Relaxed structures: Pnma Cr3C2(001) on I4mm BaSrTi2O6(110) [perovskite (100)]

2 cells of Cr3C2(001) on 1 of BaSrTi2O6(110), with [100] along [1-11]; the film is strained by +3.0% and +0.2% in the plane and −1.1% along its normal. The learned potential PET-MAD placed the film on the substrate, for up to three pairs of terminations. DFT then relaxed up to 6 Å on each side of the interface, with the rest of the substrate held and the rest of the film rigid, and the same atoms of each slab alone.

The interface (5 Ba, 16 C, 24 Cr, 30 O, 5 Sr and 10 Ti atoms), relaxed in r2SCAN+rVV10:
90
Lattice="5.5915 0 0 -0.0288 5.5914 0 0 0 43.2" pbc="T T F"
O 2.719 0.034 7.04
Ba 2.768 2.816 7.029
O 5.54 2.867 7.04
Sr 0 0.008 7.315
Ti 2.793 0.007 8.937
O 4.146 1.434 8.948
Ti -0.013 2.805 8.937
O 1.347 1.451 8.965
O 1.335 4.23 8.981
O 4.117 4.235 8.962
Ba 5.572 0.024 10.994
O 2.752 0.059 10.967
Sr 2.778 2.807 10.99
O 5.513 2.838 10.967
O 1.331 1.457 12.924
O 4.134 1.45 12.918
Ti -0.013 2.795 12.924
O 1.324 4.246 12.928
O 4.112 4.253 12.924
Ti 2.768 5.59 12.924
O 2.739 0.049 14.895
Sr 5.584 0.007 14.895
Ba 2.758 2.819 14.895
O 5.528 2.852 14.895
O 1.331 1.457 16.867
O 4.134 1.45 16.872
Ti -0.013 2.795 16.867
O 1.324 4.246 16.862
O 4.112 4.253 16.867
Ti 2.768 5.59 16.867
Ba 5.568 0.024 18.839
O 2.747 0.056 18.839
Sr 2.774 2.803 18.839
O 5.521 2.845 18.839
Ti 2.767 0.01 20.821
O 1.365 1.455 20.774
Ti -0.01 2.807 20.784
O 1.353 4.237 20.774
O 4.159 1.44 20.867
O 4.136 4.257 20.866
Sr 5.579 0.036 22.722
O 0.08 2.847 22.732
O 2.604 0.038 22.817
Ba 2.764 2.827 22.788
O 4.225 1.412 24.667
Ti 5.535 2.85 24.659
O 4.209 4.264 24.665
Ti 2.858 0.031 24.818
O 1.369 1.428 25.068
O 1.345 4.245 25.091
Cr 4.411 1.443 26.627
Cr 4.413 4.233 26.635
Cr 1.024 0.112 26.654
Cr 1.103 2.761 26.705
C 3.054 0.041 26.984
C 3.172 2.839 27.162
C 0.395 1.437 28.048
C 0.413 4.224 27.985
Cr 2.424 1.409 28.312
Cr 2.408 4.255 28.297
Cr 4.646 0.034 28.61
Cr 4.662 2.84 28.645
C 2.215 2.836 29.845
C 2.229 0.038 29.855
Cr 0.655 1.435 30.079
Cr 0.635 4.241 30.067
Cr 3.467 1.445 30.587
Cr 3.449 4.229 30.586
C 5.034 0.039 30.838
C 5.022 2.839 30.846
Cr 1.828 0.038 32.011
Cr 1.813 2.834 32.011
Cr 5.25 1.438 32.373
Cr 5.235 4.233 32.373
C 3.193 1.439 32.607
C 3.178 4.234 32.607
C 0.233 0.041 33.71
C 0.219 2.836 33.71
Cr 3.78 0.04 33.969
Cr 3.766 2.835 33.969
Cr 1.646 1.44 34.114
Cr 1.632 4.236 34.114
C 4.137 1.44 35.554
C 4.122 4.236 35.554
Cr 0.077 0.038 35.693
Cr 0.063 2.833 35.693
Cr 2.725 0.043 36.023
Cr 2.711 2.838 36.023
C 1.343 1.437 36.204
C 1.329 4.233 36.204

The strained slab of Pnma Cr3C2(001) alone (16 C and 24 Cr atoms), relaxed in r2SCAN+rVV10:
40
Lattice="5.5915 0 0 -0.0288 5.5914 0 0 0 23.04" pbc="T T F"
Cr 4.42 1.436 6.743
Cr 4.406 4.232 6.743
Cr 0.946 0.04 6.912
Cr 0.931 2.836 6.912
C 3.078 0.035 7.129
C 3.064 2.83 7.129
C 0.36 1.437 8.144
C 0.346 4.232 8.144
Cr 2.374 1.433 8.378
Cr 2.36 4.229 8.378
Cr 4.571 0.036 8.722
Cr 4.556 2.831 8.722
C 2.213 0.036 9.925
C 2.199 2.831 9.925
Cr 0.63 1.436 10.186
Cr 0.615 4.231 10.186
Cr 3.431 1.435 10.686
Cr 3.416 4.23 10.686
C 4.998 0.036 10.932
C 4.984 2.832 10.933
Cr 1.798 0.035 12.105
Cr 1.783 2.83 12.105
Cr 5.219 1.434 12.468
Cr 5.205 4.23 12.468
C 3.162 1.435 12.701
C 3.148 4.231 12.701
C 0.203 0.037 13.804
C 0.189 2.833 13.804
Cr 3.75 0.036 14.063
Cr 3.736 2.832 14.063
Cr 1.616 1.437 14.208
Cr 1.602 4.232 14.208
C 4.107 1.436 15.648
C 4.092 4.232 15.648
Cr 0.047 0.034 15.787
Cr 0.032 2.829 15.787
Cr 2.695 0.039 16.118
Cr 2.681 2.835 16.118
C 1.313 1.434 16.298
C 1.298 4.229 16.298

The interface (5 Ba, 16 C, 24 Cr, 30 O, 5 Sr and 10 Ti atoms), relaxed in r2SCAN+rVV10:
90
Lattice="5.5915 0 0 -0.0288 5.5914 0 0 0 43.2" pbc="T T F"
O 2.719 0.034 7.089
Ba 2.768 2.816 7.078
O 5.54 2.867 7.089
Sr 0 0.008 7.364
Ti 2.793 0.007 8.986
O 4.146 1.434 8.997
O 1.347 1.451 9.014
Ti -0.013 2.805 8.986
O 1.335 4.23 9.03
O 4.117 4.235 9.011
Ba 5.572 0.024 11.043
O 2.752 0.059 11.016
Sr 2.778 2.807 11.039
O 5.513 2.838 11.016
O 1.331 1.457 12.972
O 4.134 1.45 12.967
Ti -0.013 2.795 12.972
O 1.324 4.246 12.977
O 4.112 4.253 12.972
Ti 2.768 5.59 12.972
O 2.739 0.049 14.944
Sr 5.584 0.007 14.944
Ba 2.758 2.819 14.944
O 5.528 2.852 14.944
O 1.331 1.457 16.916
O 4.134 1.45 16.921
Ti -0.013 2.795 16.916
O 1.324 4.246 16.911
O 4.112 4.253 16.916
Ti 2.768 5.59 16.916
Ba 5.568 0.024 18.888
O 2.747 0.056 18.888
Sr 2.774 2.803 18.888
O 5.521 2.845 18.888
O 4.13 1.465 20.834
O 4.106 4.257 20.838
Ti 2.756 5.573 20.832
O 1.329 1.465 20.877
Ti 5.55 2.777 20.877
O 1.327 4.264 20.886
O 2.822 0.049 22.808
Sr 5.564 0.018 22.827
Ba 2.735 2.826 22.83
O 5.481 2.847 22.825
Ti 2.779 0.04 24.729
O 1.301 1.408 24.708
O 1.294 4.258 24.709
Ti 5.513 2.836 24.837
O 4.157 1.426 24.855
O 4.149 4.253 24.851
Cr 1.355 1.448 26.658
Cr 1.344 4.218 26.66
C 2.732 0.039 26.816
C 2.706 2.835 26.79
Cr 4.078 1.46 26.874
Cr 4.069 4.215 26.869
C 5.554 2.835 27.25
C 0.03 0.039 27.37
Cr 2.387 0.042 28.665
Cr 2.395 2.836 28.685
Cr 0.179 1.441 28.826
Cr 0.165 4.232 28.826
C 3.749 1.442 29.156
C 3.734 4.235 29.157
C 0.818 0.04 30.183
C 0.818 2.836 30.176
Cr 4.373 0.042 30.428
Cr 4.358 2.838 30.438
Cr 2.19 1.439 30.764
Cr 2.176 4.237 30.763
C 4.571 1.441 31.97
C 4.557 4.237 31.97
Cr 0.575 0.039 32.213
Cr 0.56 2.835 32.213
Cr 3.324 0.043 32.706
Cr 3.309 2.839 32.706
C 1.768 1.44 32.969
C 1.753 4.236 32.969
Cr 5.028 1.44 34.15
Cr 5.014 4.236 34.15
Cr 1.608 0.042 34.569
Cr 1.594 2.838 34.569
C 3.625 0.04 34.73
C 3.61 2.836 34.73
C 0.902 1.439 35.763
C 0.888 4.234 35.763
Cr 3.074 1.439 35.998
Cr 3.059 4.234 35.998
Cr 5.15 0.034 36.15
Cr 5.136 2.829 36.15

The strained slab of Pnma Cr3C2(001) alone (16 C and 24 Cr atoms), relaxed in r2SCAN+rVV10:
40
Lattice="5.5915 0 0 -0.0288 5.5914 0 0 0 23.04" pbc="T T F"
C 2.625 0.041 6.784
C 2.611 2.837 6.784
Cr 1.264 1.436 6.922
Cr 1.25 4.232 6.922
Cr 3.909 1.442 7.256
Cr 3.894 4.238 7.256
C 5.434 0.04 7.429
C 5.42 2.836 7.429
Cr 2.359 0.04 8.833
Cr 2.345 2.836 8.833
Cr 0.21 1.439 8.984
Cr 0.196 4.234 8.984
C 3.749 1.44 9.257
C 3.735 4.236 9.257
C 0.793 0.041 10.338
C 0.779 2.836 10.338
Cr 4.322 0.042 10.589
Cr 4.308 2.838 10.589
Cr 2.159 1.441 10.921
Cr 2.144 4.237 10.921
C 4.539 1.441 12.117
C 4.524 4.237 12.117
Cr 0.542 0.039 12.36
Cr 0.528 2.835 12.36
Cr 3.291 0.044 12.853
Cr 3.276 2.839 12.853
C 1.735 1.441 13.116
C 1.72 4.236 13.116
Cr 4.996 1.44 14.297
Cr 4.981 4.236 14.297
Cr 1.576 0.043 14.716
Cr 1.561 2.838 14.716
C 3.592 0.04 14.877
C 3.578 2.836 14.877
C 0.87 1.439 15.91
C 0.855 4.235 15.91
Cr 3.041 1.439 16.145
Cr 3.027 4.235 16.145
Cr 5.118 0.034 16.296
Cr 5.103 2.83 16.296
